Relaxed structures: Zn0.5625Cd0.4375Se/Zn0.75Cd0.25Se on Zn0.75Cd0.25Se(001)

Each layer is strained to the substrate's lattice, and an alloy is one quasirandom cell.

Bulk Zn0.75Cd0.25Se, strained in its (001) plane (4 Cd, 16 Se and 12 Zn atoms), relaxed in r2SCAN+rVV10:
32
Lattice="8.1515 0 0 0 8.1515 0 0 0 11.5157" pbc="T T T"
Cd 4.067 4.104 0.746
Zn 4.057 8.126 0.744
Zn 0.021 4.1 0.757
Zn 0.016 8.13 0.757
Se 6.126 8.15 2.127
Se 6.235 4.075 2.227
Se 2.026 8.137 2.157
Se 1.927 4.08 2.255
Zn 1.978 2.01 3.57
Zn 6.18 2.013 3.562
Zn 1.988 6.134 3.565
Zn 6.188 6.137 3.555
Se 4.079 2.036 4.83
Se 4.081 6.113 4.805
Se 0.022 6.124 5.03
Se 0.003 2.028 5.059
Zn 0.021 8.135 6.439
Zn 0.024 4.095 6.451
Cd 4.042 4.089 6.458
Cd 4.039 8.137 6.457
Se 6.218 4.189 7.914
Se 6.224 8.045 7.888
Se 1.91 0.001 7.993
Se 1.926 4.073 8.021
Zn 1.967 2.02 9.394
Cd 6.159 2.029 9.386
Zn 1.983 6.13 9.394
Zn 6.173 6.134 9.396
Se 4.08 6.219 10.701
Se 3.962 1.931 10.8
Se 0.002 6.114 10.858
Se 0.096 2.041 10.954

A superlattice of the two layers (16 Cd, 48 Se and 32 Zn atoms), relaxed in r2SCAN:
96
Lattice="8.1515 0 0 0 8.1515 0 0 0 35.1456" pbc="T T T"
Zn 4.054 0.026 0.602
Zn 0.014 0.02 0.659
Zn 0.019 4.047 0.67
Cd 4.051 4.051 0.668
Se 6.094 0.01 1.959
Se 2.05 0.087 2.041
Se 6.22 4.08 2.132
Se 1.929 3.964 2.217
Zn 2.017 1.959 3.628
Cd 6.114 1.979 3.695
Cd 2.023 6.164 3.662
Cd 6.119 6.188 3.685
Se 0.124 1.905 5.179
Se 3.935 1.925 5.163
Se 0.002 6.215 5.331
Se 4.064 6.218 5.315
Cd 0.047 4.012 6.745
Cd 4.021 4.023 6.747
Zn 0.032 0.033 6.751
Zn 4.021 0.043 6.751
Se 6.113 0.125 8.078
Se 2.016 0.01 8.212
Se 6.111 3.964 8.319
Se 2.033 4.084 8.453
Zn 2.016 1.979 9.703
Zn 6.136 1.969 9.699
Zn 2.012 6.192 9.708
Cd 6.141 6.194 9.7
Se 4.074 1.906 11.035
Se 0.003 2.01 11.123
Se 3.959 6.241 11.164
Se 0.118 6.124 11.253
Zn 0.035 0.034 12.587
Zn 4.026 0.044 12.609
Zn 0.05 4.026 12.566
Cd 4.031 4.031 12.572
Se 6.117 0.01 13.892
Se 2.017 0.125 14.04
Se 6.229 4.076 13.997
Se 1.929 3.948 14.149
Zn 1.99 1.996 15.632
Cd 6.152 2.003 15.603
Cd 2.006 6.148 15.587
Cd 6.168 6.159 15.586
Se 3.976 1.926 17.074
Se 0.094 2.022 17.194
Se 4.09 6.227 17.18
Se 0.008 6.121 17.296
Zn 0.023 0.024 18.628
Zn 4.068 0.031 18.636
Zn 0.026 4.047 18.605
Cd 4.08 4.046 18.626
Se 2.03 0.02 20.037
Se 6.139 0.029 20.014
Se 1.928 4.06 20.12
Se 6.251 4.054 20.103
Zn 1.999 6.136 21.414
Zn 6.196 6.138 21.416
Zn 1.986 2.019 21.474
Zn 6.192 2.017 21.473
Se 4.086 2.039 22.731
Se 4.087 6.116 22.668
Se 0.033 6.127 22.894
Se 0.014 2.029 22.96
Zn 0.029 4.104 24.326
Cd 4.044 4.103 24.34
Zn 0.027 8.127 24.323
Cd 4.041 8.127 24.341
Se 6.224 4.194 25.791
Se 6.23 8.046 25.773
Se 1.927 4.073 25.901
Se 1.913 8.149 25.881
Zn 1.961 2.022 27.281
Cd 6.162 2.035 27.267
Zn 1.982 6.124 27.276
Zn 6.182 6.132 27.276
Se 4.082 6.217 28.572
Se 3.96 1.935 28.682
Se 0.003 6.105 28.747
Se 0.092 2.051 28.853
Cd 4.067 4.11 30.14
Zn 4.052 8.12 30.13
Zn 0.021 4.107 30.191
Zn 0.011 8.125 30.151
Se 2.027 8.119 31.549
Se 6.116 8.134 31.518
Se 1.947 4.098 31.681
Se 6.213 4.093 31.653
Zn 2 1.996 32.949
Zn 6.153 1.999 32.94
Zn 2.003 6.148 33.014
Zn 6.155 6.154 33.002
Se 4.076 1.949 34.25
Se 4.072 6.204 34.314
Se 0.001 2.025 34.387
Se 0.011 6.118 34.45
